Relaxed structures: amorphous Hf59Sc17Zr15Si9 oxide

A learned potential made each cell by melting and quenching, and DFT then relaxed it at 0 K.

A cell of the glass, with its volume free (Hf20O65Sc6Si3Zr5), relaxed in r2SCAN+rVV10:
99
Lattice="10.779 0 0 0 10.779 0 0 0 10.779" pbc="T T T"
O 6.764 5.62 0.03
Si 4.446 8.79 0.306
Sc 5.64 1.544 0.375
O 1.637 2.398 0.42
O 6.003 8.157 0.387
Hf 3.329 3.592 0.497
O 1.485 7.553 0.473
Hf 0.076 3.686 0.558
O 10.418 9.914 0.728
O 5.123 10.324 0.83
O 7.516 0.781 1.077
O 6.907 3.169 1.093
O 1.77 4.777 1.154
O 4.236 5.302 1.319
O 9.877 5.303 1.443
Hf 7.115 9.652 1.356
O 2.07 0.112 1.558
Zr 10.515 7.847 1.593
O 4.145 2.137 1.659
O 3.791 8.283 1.762
O 10.122 2.225 1.924
Hf 2.602 6.506 1.874
O 8.478 8.183 1.922
Hf 6.09 4.951 2.126
Hf 0.169 0.349 2.334
Hf 8.069 2.105 2.459
Sc 3.384 0.773 3.012
O 8.059 4.204 2.973
Si 9.462 4.997 2.996
O 0.95 6.74 2.963
O 6.21 6.72 3.073
O 0.306 9.258 3.192
O 6.422 9.302 3.235
O 9.066 0.33 3.446
O 6.49 1.578 3.527
O 5.166 4.177 3.614
Hf 4.77 8.234 3.583
O 9.326 6.45 3.769
O 1.404 0.867 3.93
O 10.623 4.324 3.905
O 3.45 6.728 3.929
Sc 7.767 7.706 3.86
O 3.536 9.789 4.284
O 3.713 1.927 4.578
Hf 5.604 2.703 4.818
Hf 0.381 6.031 4.9
Zr 1.281 9.728 5.003
Si 8.885 10.629 5.032
O 8.117 9.187 5.288
O 7.175 3.761 5.509
O 1.367 7.763 5.563
Sc 2.052 1.94 5.745
O 5.062 8.147 5.68
O 10.356 10.413 5.695
O 8.094 1.023 5.773
O 1.948 5.219 5.836
O 7.365 6.661 5.817
Hf 3.26 6.897 6.028
O 2.372 0.101 6.411
Sc 4.206 9.994 6.417
O 9.944 5.814 6.579
O 5.496 1.845 6.756
Zr 7.861 4.921 6.81
Hf 6.975 8.268 6.922
O 0.575 2.793 6.967
O 3.157 2.982 7.105
O 6.12 10.094 7.33
O 3.197 8.497 7.411
Hf 7.212 1.074 7.547
O 3.964 5.821 7.502
O 8.392 3.035 7.844
Zr 1.855 4.357 7.785
O 8.691 8.249 8.066
O 6.239 4.489 8.159
O 8.979 0.495 8.42
Sc 4.685 2.801 8.373
O 1.361 6.343 8.39
Hf 10.156 6.812 8.379
Hf 10.155 2.272 8.504
O 6.246 7.221 8.518
O 0.463 8.72 8.646
O 8.579 5.582 8.92
Hf 2.262 7.977 9.165
O 6.524 1.888 9.311
O 0.444 3.925 9.291
Hf 4.916 5.678 9.306
O 0.516 0.682 9.38
O 3.159 4.424 9.385
Hf 9.8 9.819 9.542
O 3.802 1.623 9.796
Hf 7.421 3.79 9.836
Zr 7.639 7.341 10.043
O 3.244 9.587 10.133
O 3.961 7.301 10.161
O 9.209 2.933 10.317
O 5.213 3.743 10.253
O 7.939 9.412 10.254
Hf 2.221 0.606 10.415
O 9.729 7.474 10.357

A cell of the glass, with its volume free (Hf20O65Sc6Si3Zr5), relaxed in r2SCAN+rVV10:
99
Lattice="10.682 0 0 0 10.682 0 0 0 10.682" pbc="T T T"
Hf 8.766 3.895 0.124
O 5.317 6.019 0.075
O 8.378 5.879 0.176
Hf 1.817 7.878 0.211
Hf 4.724 9.845 0.255
Hf 6.859 7.222 0.438
O 10.498 7.803 0.609
Hf 9.927 9.78 0.816
O 5.71 1.763 1.013
O 1.343 9.792 1.002
Zr 3.561 2.277 1.081
O 10.465 3.454 1.072
Hf 3.945 5.406 1.41
O 3.046 7.288 1.666
O 5.906 8.655 1.668
O 7.651 3.981 1.834
O 2.117 4.319 1.753
O 3.717 10.104 2.043
O 10.571 0.561 2.231
O 4.646 3.641 2.338
O 7.78 6.954 2.253
O 8.569 9.657 2.369
O 2.262 1.724 2.57
Hf 6.452 2.616 2.814
Hf 0.695 3.139 2.895
Hf 1.93 10.421 2.957
O 4.865 6.218 3.137
Sc 4.258 8.277 3.054
Sc 8.171 5.355 3.328
Hf 7.259 8.497 3.447
O 8.058 1.566 3.699
O 9.792 4.221 3.671
O 0.331 9.135 3.761
Zr 9.511 0.095 3.933
O 1.199 6.544 4.106
O 5.403 1.538 4.201
O 6.736 4.109 4.215
O 2.869 8.925 4.287
O 5.6 9.223 4.291
O 10.667 1.842 4.418
O 1.868 3.871 4.449
O 6.992 6.712 4.702
Si 0.353 7.803 4.744
O 8.036 9.684 4.922
O 2.313 0.571 4.952
Si 1.895 5.377 5.037
Hf 5.363 5.38 4.966
O 9.489 7.334 4.996
Sc 8.968 2.983 5.106
Sc 3.896 1.958 5.441
O 3.419 5.784 5.427
Zr 6.498 0.223 5.566
O 7.408 2.185 6.142
O 10.271 10.599 6.138
O 1.097 8.271 6.172
Hf 3.095 9.462 6.199
O 4.54 0.159 6.337
Zr 0.981 1.424 6.268
O 8.525 4.666 6.263
O 4.946 3.495 6.418
O 1.062 5.471 6.45
Zr 8.048 6.913 6.548
O 10.252 2.728 6.772
O 6.254 5.635 6.895
O 6.346 8.232 7.047
O 2.673 2.256 7.063
Hf 6.903 3.599 7.346
O 7.149 0.127 7.417
O 3.571 7.847 7.45
O 1.852 10.473 7.627
Hf 10.19 4.455 7.734
O 9.674 6.361 7.678
Hf 0.066 9.361 7.662
O 8.926 8.603 7.819
Hf 2.187 6.303 7.997
O 3.983 5.404 8.221
Sc 3.731 3.411 8.33
Hf 5.314 6.914 8.289
O 1.642 4.223 8.446
Hf 7.187 9.329 8.625
O 8.428 3.833 8.716
O 7.362 6.896 8.906
O 0.868 7.729 8.862
O 5.885 2.656 9.003
O 10.554 10.294 9.527
Hf 9.448 7.037 9.588
O 5.583 8.419 9.701
Sc 1.913 0.237 9.785
O 10.378 5.052 9.76
O 6.346 0.082 9.951
O 3.088 9.126 9.982
Si 6.498 1.685 10.209
O 2.297 6.044 10.172
O 3.819 0.857 10.287
O 1.679 2.109 10.446
O 8.311 8.74 10.411
O 3.622 3.814 10.457
Hf 1.391 4.118 10.504
O 8.023 2.008 10.584

A cell of the glass, with its volume free (Hf20O65Sc6Si3Zr5), relaxed in r2SCAN+rVV10:
99
Lattice="10.6893 0 0 0 10.6893 0 0 0 10.6893" pbc="T T T"
O 2.842 9.549 0.007
O 4.892 8.055 0.058
O 4.78 0.551 0.53
O 9.514 3.142 0.748
Hf 5.973 6.361 0.714
Hf 2.698 0.764 0.829
Zr 2.977 7.646 0.817
O 5.416 4.375 0.91
Sc 8.384 9.266 1.011
Si 10.676 4.272 1.11
O 7.764 5.302 1.091
O 7.214 2.44 1.528
O 9.415 0.403 1.617
O 1.21 3.396 1.732
O 7.125 7.695 1.754
O 9.643 7.979 1.944
Zr 5.863 1.058 2.177
O 1.267 10.684 2.241
O 3.277 2.023 2.34
O 4.659 7.178 2.307
O 7.005 10.129 2.307
O 3.161 4.918 2.352
O 9.963 4.915 2.421
O 2.03 7.574 2.579
Si 2.547 3.488 2.658
Si 10.516 0.491 2.8
Hf 8.654 3.142 2.789
Hf 8.504 6.409 2.806
O 4.517 10.393 3.231
Hf 5.905 8.666 3.317
O 10.411 2.028 3.355
Sc 0.327 8.346 3.413
O 5.337 2.215 3.734
Sc 3.389 6.393 3.728
O 7.663 4.518 3.767
O 9.944 10.193 4.01
O 7.814 1.842 4.106
O 7.07 7.137 4.159
O 2.458 3.196 4.286
O 9.869 6.94 4.294
Hf 3.701 1.222 4.449
O 4.801 4.957 4.767
O 1.721 0.761 4.919
Sc 6.453 3.314 5.029
O 4.7 7.912 4.97
O 6.756 9.801 4.993
O 10.507 4.362 5.105
Hf 0.563 2.571 5.23
O 2.207 5.685 5.192
Zr 8.387 0.275 5.257
O 1.183 8.302 5.275
Hf 5.943 6.386 5.653
Zr 0.292 6.151 5.802
O 3.895 10.472 5.944
O 4.416 2.521 6.014
O 9.67 1.784 6.106
Hf 3.309 4.307 6.225
Hf 1.967 9.857 6.213
O 6.931 4.863 6.484
Sc 5.477 9.324 6.548
O 6.977 2.122 6.712
O 1.702 3.027 6.808
O 4.306 5.939 7.081
O 7.053 7.629 7.147
O 8.561 10.498 7.221
O 9.651 5.856 7.354
O 1.124 0.257 7.684
O 1.537 6.043 7.735
Zr 5.151 1.841 7.834
O 2.308 8.718 7.847
Hf 8.705 2.232 7.882
O 5.939 10.659 8.005
Hf 7.694 5.833 8.1
O 10.405 8.393 8.11
O 3.591 3.559 8.219
O 4.7 8.424 8.192
Hf 3.246 6.999 8.362
Hf 8.446 8.989 8.531
Hf 1.87 2.027 8.598
O 3.601 0.789 8.736
O 10.532 2.354 8.809
O 8.301 4.012 8.791
Hf 10.657 6.489 9.048
Hf 1.019 9.538 9.254
O 5.686 2.859 9.514
O 6.261 5.577 9.529
O 8.683 7.07 9.462
O 8.056 1.6 9.652
Hf 5.069 9.786 9.682
O 7.085 9.377 10.025
O 9.693 9.86 9.996
Hf 4.092 4.027 10.15
O 1.413 7.617 10.058
O 1.134 0.714 10.237
O 3.479 5.988 10.188
Sc 9.819 1.271 10.483
O 2.738 2.62 10.491
O 0.309 5.163 10.531
Hf 7.29 3.646 10.556

A cell of the glass, with its volume free (Hf20O65Sc6Si3Zr5), relaxed in r2SCAN+rVV10:
99
Lattice="10.7816 0 0 0 10.7816 0 0 0 10.7816" pbc="T T T"
O 5.181 10.167 0.066
Sc 1.146 1.316 0.241
O 7.672 8.541 0.3
O 10.385 5.796 0.621
Si 5.897 2.637 0.703
Hf 8.927 0.461 0.82
O 5.08 4.091 0.753
O 2.882 2.142 0.851
Zr 8.462 6.755 0.915
O 10.16 1.995 1.028
O 2.606 5.765 1.038
O 7.468 2.552 1.066
Sc 5.826 8.526 1.083
Zr 3.692 0.206 1.251
Hf 10.381 3.95 1.407
O 6.363 6.549 1.415
O 1.675 0.068 1.939
O 5.181 1.723 1.872
Hf 3.042 3.895 1.899
O 3.998 8.906 2.079
O 9.209 9.591 2.146
Hf 3.108 7.132 2.527
O 1.136 3.968 2.555
O 8.931 4.324 2.749
O 8.058 0.819 2.947
O 9.034 6.848 2.858
O 6.538 9.477 2.864
O 1.385 7.63 3.108
Sc 7.734 2.801 3.194
O 3.801 5.317 3.159
Si 8.041 10.007 3.254
O 3.776 0.303 3.355
Sc 10.341 8.274 3.446
O 3.064 3.012 3.83
O 5.968 3.645 3.752
O 0.382 1.656 3.924
Sc 4.74 1.986 3.932
Zr 1.678 0.113 3.962
O 4.599 7.435 4.067
Hf 4.869 9.495 4.14
Hf 5.452 5.559 4.296
Hf 8.958 5.532 4.566
O 8.529 9.359 4.605
O 0.31 9.705 4.806
Zr 1.19 3.103 4.886
O 0.088 4.809 4.961
O 7.13 6.434 4.984
O 3.007 9.36 5.013
O 5.64 0.636 5.083
O 8.301 3.401 5.088
O 10.011 7.272 5.209
O 2.361 1.271 5.658
O 5.919 9.07 5.821
O 5.068 5.539 6.235
O 2.394 6.198 6.345
Hf 9.724 9.168 6.284
Sc 0.327 6.115 6.532
Hf 2.614 8.204 6.539
O 8.351 0.404 6.585
O 10.597 2.391 6.591
O 8.969 5.475 6.732
Hf 8.627 2.414 6.755
Hf 6.31 7.353 6.833
Hf 6.365 0.023 6.854
O 1.894 3.703 7.012
O 0.672 8.093 7.153
O 8.194 8.192 7.151
Hf 2.796 1.111 7.535
O 6.621 2.145 7.515
Hf 3.556 4.842 7.455
O 4.291 7.857 7.594
O 4.059 2.737 7.76
O 2.431 9.83 7.844
O 4.605 0.26 7.909
O 9.938 9.798 8.242
Hf 0.395 3.276 8.388
O 6.324 9.3 8.386
Si 5.52 2.767 8.538
O 9.134 3.395 8.537
O 0.192 5.389 8.5
O 6.791 6.545 8.617
O 5.529 4.374 8.728
Zr 8.727 5.575 8.696
O 1.282 1.449 8.855
O 3.043 5.44 9.195
Hf 8.21 9.051 9.152
Hf 4.345 9.343 9.185
Hf 0.898 9.537 9.258
O 9.264 7.296 9.644
O 8.061 0.136 9.927
O 5.584 2.055 9.985
O 1.467 7.846 10
Hf 1.34 5.921 10.21
O 2.679 10.396 10.247
Hf 5.714 5.751 10.317
O 4.807 7.59 10.296
O 0.843 3.665 10.423
O 7.734 5.187 10.527
O 10.642 10.477 10.713

A cell of the glass, with its volume free (Hf20O65Sc6Si3Zr5), relaxed in r2SCAN+rVV10:
99
Lattice="10.6032 0 0 0 10.6032 0 0 0 10.6032" pbc="T T T"
O 5.556 10.597 0.026
Sc 1.986 7.304 0.119
O 5.784 2.925 0.223
O 7.98 1.641 0.251
O 8.036 4.3 0.398
O 7.163 8.571 0.379
Sc 5.016 8.296 0.495
O 9.431 6.444 0.729
O 3.714 6.417 1.039
O 9.26 10.104 1.01
O 3.245 1.118 1.087
Zr 1.821 2.722 1.269
Hf 7.268 10.492 1.278
Hf 7.536 6.34 1.379
Hf 10.014 8.325 1.571
O 0.417 4.296 1.744
O 0.498 1.244 1.82
Hf 7.031 3.215 1.93
O 5.489 4.695 1.968
O 1.226 7.416 2.082
O 6.177 1.4 2.398
O 5.859 7.224 2.403
O 5.523 9.689 2.415
O 8.373 7.753 2.626
Hf 4.126 0.873 2.855
O 8.852 2.511 2.951
O 7.97 4.999 2.993
O 2.891 2.647 3.149
Hf 4.324 5.95 3.082
O 3.026 9.956 3.177
O 8.174 10.522 3.285
Si 5.693 8.478 3.434
O 10.388 9.259 3.413
Zr 9.971 4.261 3.453
Hf 10.226 0.633 3.559
O 2.454 5.646 3.61
Si 1.323 6.83 3.629
O 6.439 3.194 3.991
O 10.459 6.209 3.984
O 4.323 7.969 4.176
Sc 7.465 1.465 4.263
Sc 8.859 8.243 4.544
O 0.479 3.081 4.635
O 6.708 8.549 4.666
O 1.313 0.614 4.75
O 1.679 7.914 4.754
O 5.364 5.769 4.895
O 3.911 1.066 5.025
Hf 7.107 4.81 4.969
Hf 2.34 2.434 5.114
Hf 2.584 9.604 5.061
O 9.229 1.275 5.468
O 8.257 6.542 5.543
O 8.955 4.123 5.611
O 6.61 0.739 5.87
Hf 5.367 7.813 6.157
O 9.412 9.258 6.303
O 3.661 3.439 6.362
Sc 5.231 1.987 6.48
O 6.395 3.698 6.539
O 3.607 6.515 6.646
O 4.046 9.277 6.557
Hf 9.955 2.788 6.753
O 0.575 4.563 6.985
Hf 9.441 5.806 7.004
O 0.34 7.098 7.01
Hf 8.096 10.54 7.026
O 1.246 1.955 7.074
O 1.643 9.862 7.145
O 6.705 9.032 7.208
Hf 4.879 4.989 7.261
O 6.261 6.493 7.39
Hf 1.939 5.927 7.728
Si 1.534 0.659 7.981
O 8.635 1.749 7.989
Zr 10.422 8.655 8.324
O 5.717 1.75 8.424
O 9.064 4.218 8.465
O 8.925 7.032 8.529
O 2.062 7.766 8.631
Hf 3.395 9.185 8.563
O 3.03 0.715 8.707
O 3.579 5.291 8.848
O 8.586 9.607 8.819
O 5.929 4.403 8.918
Zr 7.142 7.98 8.909
O 0.362 0.241 8.998
O 5.068 8.284 9.026
Zr 7.328 2.982 9.202
O 1.017 5.674 9.633
Hf 4.47 1.536 10.099
O 0.325 2.818 10.282
O 0.266 8.405 10.313
Hf 10.084 4.689 10.377
Hf 4.734 4.849 10.511
O 6.177 6.432 10.458
Sc 9.959 1.043 10.591
O 3.263 3.364 10.6
O 3.181 8.946 10.6

A cell of the glass, with its volume free (Hf21O67Sc6Si3Zr5), relaxed in r2SCAN+rVV10:
102
Lattice="10.8289 0 0 0 10.8289 0 0 0 10.8289" pbc="T T T"
O 1.985 0.25 0.142
O 10.236 1.143 0.403
Hf 7.939 4.731 0.414
O 5.155 0.353 0.547
Sc 8.365 1.699 0.902
Hf 0.31 4.324 0.924
O 6.244 7.984 0.928
O 5.974 5.077 0.964
O 1.752 5.738 0.986
Sc 0.385 9.884 1.004
O 9.64 8.7 1.302
O 9.291 3.548 1.379
O 8.48 6.435 1.395
Hf 3.486 10.409 1.374
O 3.949 6.886 1.474
O 2.088 8.719 1.47
O 1.013 3.017 2.314
Si 5.529 4.437 2.408
O 6.537 3.19 2.523
O 3.963 4.045 2.462
O 10.668 5.783 2.508
Hf 5.361 7.64 2.737
O 8.386 1.305 2.834
Hf 1.944 6.732 2.808
O 0.53 10.744 2.803
O 3.202 0.959 2.911
O 4.667 9.546 2.872
Hf 9.311 7.557 3.007
Sc 10.38 1.579 3.15
Zr 2.72 2.881 3.414
O 5.871 5.631 3.496
O 7.208 8.05 3.51
O 0.563 7.968 3.588
O 3.661 7.327 4
O 1.751 5.235 4.144
Hf 7.146 2.165 4.202
O 8.467 3.917 4.258
Hf 10.311 4.785 4.256
O 5.01 2.074 4.444
O 9.303 9.077 4.387
Sc 4.439 0.073 4.471
O 9.064 6.343 4.595
O 6.515 0.024 4.727
O 0.155 2.898 4.726
Hf 0.432 9.783 4.714
O 2.546 9.557 4.814
O 9.924 0.528 4.867
Sc 7.304 5.554 5.083
Hf 7.539 9.204 5.213
Si 3.276 8.203 5.327
O 2.817 3.352 5.377
O 6.36 3.797 5.772
O 1.289 0.759 5.947
O 8.241 1.99 5.98
O 6.904 7.384 6.077
O 0.059 5.269 6.155
O 2.478 7.12 6.217
O 4.508 8.869 6.19
Hf 10.307 1.819 6.299
Hf 4.591 2.9 6.301
Hf 2.105 5.178 6.251
O 3.884 0.91 6.498
O 0.213 9.001 6.55
Si 2.379 0.825 7.122
O 8.062 9.404 7.23
O 8.066 5.325 7.3
Hf 7.612 3.206 7.409
O 3.711 4.435 7.39
O 9.682 3.315 7.747
O 5.698 2.678 7.964
Hf 7.578 7.372 7.97
O 10.392 0.86 8.119
O 2.076 2.098 8.119
Hf 10.175 5.209 8.074
O 2.292 10.338 8.101
Zr 4.149 9.178 8.223
O 1.356 5.113 8.256
O 9.694 7.244 8.371
Zr 0.709 8.64 8.353
O 7.737 1.457 8.5
O 2.582 7.923 8.707
O 5.719 7.901 8.835
O 5.453 10.605 8.815
Zr 8.712 10.606 8.794
Hf 2.94 3.995 9.243
O 8.018 8.724 9.706
O 10.595 9.892 9.683
Hf 0.804 1.278 9.752
Hf 5.828 1.657 9.752
O 7.414 6.115 9.768
O 3.718 5.733 9.886
O 4.183 2.724 10.074
O 9.848 5.213 10.229
O 1.222 3.229 10.285
O 0.546 7.578 10.317
O 7.222 2.968 10.524
Sc 5.444 6.525 10.518
O 4.067 8.977 10.502
Hf 6.162 9.517 10.517
O 7.553 0.2 10.611
Hf 9.339 7.402 10.6
Zr 2.562 7.337 10.705
